Relaxed point defects in BiSbI3La (P3)

Each is one defect in a periodic cell, named by the atoms that it adds and removes. Nearby atoms may have rearranged, and its site needn't be the most stable one. Unless it was free, the lattice is the bulk crystal's, which may come from another functional.

One interstitial H atom (Bi12HI36La12Sb12, charge +1), loosely relaxed in r2SCAN+rVV10:
73
Lattice="12.2916 7.0965 0 0 14.1931 0 0 0 19.4229" pbc="T T T"
Sb 2.158 5.709 0.847
Sb 12.173 9.355 0.785
Sb 4.102 2.378 0.939
Sb 6.2 6.056 0.935
Sb 3.982 9.351 0.85
Sb 8.23 9.492 0.917
Sb 6.213 12.811 0.9
Sb 2.088 13.141 0.924
Sb 8.059 16.465 0.933
Sb 10.363 19.917 0.914
Sb 0.035 9.455 0.96
H 10.314 13.123 1.666
I 1.525 2.61 4.44
I 9.274 7.135 4.435
I 5.623 9.753 4.434
I 9.679 11.653 4.398
I 5.599 4.492 4.462
I 1.138 7.164 4.472
I 1.478 11.63 4.51
I 5.216 14.25 4.473
I 9.755 16.815 4.486
La 0 4.762 6.213
La 4.094 2.398 6.314
La 8.206 4.76 6.275
La 8.206 9.506 6.262
La 4.115 11.867 6.273
La 0.031 9.488 6.357
I 2.634 4.665 8.017
I 6.952 7.133 7.998
I 2.739 9.583 8.033
I 10.883 9.608 7.986
I 6.776 11.749 8.02
I 2.868 14.205 8.033
I 11.055 14.18 8.023
I 6.773 16.714 8.048
I 10.846 18.842 8.061
I 1.459 2.237 11.335
I 9.611 7.137 11.343
I 9.436 11.821 11.346
I 5.353 4.705 11.374
I 1.418 7.161 11.412
I 5.534 9.364 11.372
I 1.31 11.724 11.384
I 5.519 14.264 11.391
I 9.646 16.431 11.405
La 0.031 14.13 12.998
La 4.125 7.082 13.074
La 8.227 9.425 13.058
La 8.195 14.168 13.092
La 4.096 16.539 13.105
La 0.013 9.42 13.155
I 10.897 9.233 14.797
I 3.021 4.734 14.943
I 6.716 7.325 14.94
I 2.573 14.406 14.929
I 6.703 16.32 14.939
I 11.201 18.934 14.935
I 2.645 9.203 14.964
I 7.208 11.783 14.98
I 10.752 14.422 15.02
Bi 10.168 10.419 18.369
Bi 7.84 14.299 18.403
Bi 2.02 3.357 18.528
Bi 4.133 7.012 18.506
Bi 0.476 7.281 18.457
Bi 12.289 21.157 18.501
Bi 6.088 10.468 18.571
Bi 2.004 10.773 18.642
Bi 4.214 14.199 18.645
Bi 10.181 17.54 18.632
Bi 6.109 3.674 18.664
Bi 8.352 7.065 18.669
Sb 10.324 13.129 19.363

One interstitial H atom (Bi12HI36La12Sb12, charge -1), loosely relaxed in r2SCAN+rVV10:
73
Lattice="12.2916 7.0965 0 0 14.1931 0 0 0 19.4229" pbc="T T T"
Sb 4.126 2.424 0.791
Sb 2.112 5.787 0.781
Sb 3.951 9.409 0.796
Sb 12.169 9.413 0.782
Sb 0.04 9.518 0.814
Sb 6.205 12.886 0.821
Sb 2.121 13.175 0.8
Sb 10.346 13.165 0.833
Sb 8.062 16.508 0.8
Sb 10.322 19.978 0.832
Sb 6.208 6.105 0.87
Sb 8.237 9.537 0.855
I 1.105 7.137 4.445
I 1.515 2.595 4.464
I 5.582 4.489 4.481
I 9.285 7.114 4.481
I 5.623 9.688 4.456
I 1.492 11.604 4.454
I 9.665 11.605 4.472
I 5.207 14.238 4.466
I 9.705 16.776 4.475
La 0.004 4.759 6.242
La 4.11 11.841 6.238
La 4.084 2.371 6.314
La 0.012 9.482 6.293
La 8.197 9.474 6.311
La 8.194 18.916 6.275
I 2.662 4.673 8.005
I 6.958 7.081 8.025
I 2.697 9.593 8.013
I 10.887 9.621 8.03
I 6.744 11.74 8.021
I 2.872 14.168 8.028
I 11.045 14.201 8.007
I 6.78 16.637 8.028
I 10.873 18.86 8.003
I 1.612 2.27 11.328
I 5.421 4.792 11.296
I 9.664 7.296 11.346
I 5.545 9.343 11.349
I 1.215 11.815 11.34
I 9.34 11.982 11.321
I 9.634 16.577 11.315
I 1.418 7.208 11.377
I 5.094 13.573 11.682
H 6.555 16.081 12.415
La 0.092 0.086 13.026
La 7.911 14.415 12.972
La 4.428 16.425 13.003
La 4.128 7.057 13.069
La 8.231 9.589 13.07
La 12.242 16.564 13.105
I 3.2 4.655 14.878
I 6.741 7.391 14.882
I 2.58 9.173 14.92
I 10.869 9.315 14.858
I 10.611 14.544 14.879
I 11.219 19.019 14.879
I 7.255 11.867 14.985
I 2.535 14.55 14.97
I 6.49 15.938 15.382
Bi 1.973 3.425 18.487
Bi 6.131 3.758 18.549
Bi 0.138 7.15 18.515
Bi 4.104 7.058 18.48
Bi 6.08 10.513 18.542
Bi 2.021 10.806 18.511
Bi 10.21 10.804 18.529
Bi 8.204 14.136 18.505
Bi 4.248 14.228 18.516
Bi 10.17 17.624 18.528
Bi 12.267 21.248 18.474
Bi 8.337 7.151 18.585
